Relaxed crystal structures

Mg2SbN3 (C2/m), no spin, relaxed in r2SCAN:
{"group": "C2/m", "cell": {"a": 5.391, "b": 9.333, "c": 5.413, "beta": 109.48}, "sites": [["Sb", "4g", 0, 0.1673, 0], ["Mg", "2b", 0, 0.5, 0], ["Mg", "2c", 0, 0, 0.5], ["Mg", "4h", 0, 0.6632, 0.5], ["N", "4i", 0.2305, 0, 0.2385], ["N", "8j", 0.2536, 0.3257, 0.2354]]}

BiMg2N3 (C2/m), no spin, relaxed in r2SCAN:
{"group": "C2/m", "cell": {"a": 5.558, "b": 9.629, "c": 5.538, "beta": 109.49}, "sites": [["Bi", "4g", 0, 0.167, 0], ["Mg", "2b", 0, 0.5, 0], ["Mg", "2c", 0, 0, 0.5], ["Mg", "4h", 0, 0.6638, 0.5], ["N", "4i", 0.2436, 0, 0.2499], ["N", "8j", 0.2525, 0.3304, 0.2473]]}
